Relaxed structures: Fm-3m Cu(100) on I41/a BaWO4(001)

5 cells of Cu(100) on 1 of BaWO4(001), with [031] along [100]; the film is strained by −0.6% and −0.6% in the plane and +0.9% along its normal. The learned potential PET-MAD placed the film on the substrate, for up to three pairs of terminations. DFT then relaxed up to 6 Å on each side of the interface, with the rest of the substrate held and the rest of the film rigid, and the same atoms of each slab alone.

The slab of I41/a BaWO4(001) alone (6 Ba, 24 O and 6 W atoms), relaxed in r2SCAN+rVV10:
36
Lattice="5.609 0 0 0 5.609 0 0 0 30.72" pbc="T T F"
O 4.385 2.014 6.589
O 1.208 3.602 6.589
Ba 2.805 5.607 7.509
W 5.605 2.802 7.594
O 0.81 1.493 8.528
O 4.795 4.106 8.539
O 3.533 1.507 9.665
O 2.076 4.098 9.663
Ba 0.001 0 10.651
W 2.805 2.803 10.653
O 1.509 2.088 11.65
O 4.1 3.521 11.65
O 4.1 0.717 12.79
O 1.509 4.892 12.79
W 2.804 0 13.79
Ba 0 2.804 13.79
O 2.088 1.295 14.79
O 3.521 4.314 14.79
O 4.892 1.295 15.931
O 0.717 4.314 15.931
W 0 0 16.93
Ba 2.804 2.804 16.93
O 1.295 0.717 17.93
O 4.314 4.892 17.93
O 4.314 2.088 19.071
O 1.295 3.521 19.071
Ba 2.806 0 20.058
W 0.001 2.804 20.071
O 0.738 1.514 21.064
O 4.88 4.099 21.064
O 3.632 1.508 22.15
O 1.992 4.11 22.166
W 2.814 2.805 23.101
Ba 0.005 0.003 23.204
O 1.611 2.006 24.116
O 4.026 3.591 24.116

The strained slab of Fm-3m Cu(100) alone (35 Cu atoms), relaxed in r2SCAN+rVV10:
35
Lattice="5.609 0 0 0 5.609 0 0 0 24" pbc="T T F"
Cu 5.592 0.017 6.671
Cu 3.349 1.138 6.671
Cu 1.105 2.26 6.671
Cu 4.471 3.382 6.672
Cu 2.227 4.504 6.672
Cu 1.666 0.578 8.415
Cu 5.032 1.7 8.415
Cu 2.788 2.822 8.414
Cu 0.544 3.943 8.415
Cu 3.91 5.065 8.415
Cu 5.593 0.017 10.209
Cu 3.349 1.139 10.209
Cu 1.106 2.261 10.209
Cu 4.471 3.383 10.209
Cu 2.227 4.505 10.209
Cu 1.667 0.579 12.001
Cu 5.032 1.7 12.001
Cu 2.789 2.822 12.001
Cu 0.545 3.944 12.001
Cu 3.91 5.066 12.001
Cu 5.593 0.016 13.771
Cu 3.35 1.138 13.771
Cu 1.106 2.26 13.771
Cu 4.472 3.382 13.771
Cu 2.228 4.503 13.771
Cu 1.665 0.579 15.561
Cu 5.031 1.701 15.561
Cu 2.787 2.822 15.561
Cu 0.543 3.944 15.561
Cu 3.909 5.066 15.561
Cu 5.591 0.018 17.294
Cu 3.347 1.14 17.294
Cu 1.103 2.261 17.294
Cu 4.469 3.383 17.294
Cu 2.225 4.505 17.294
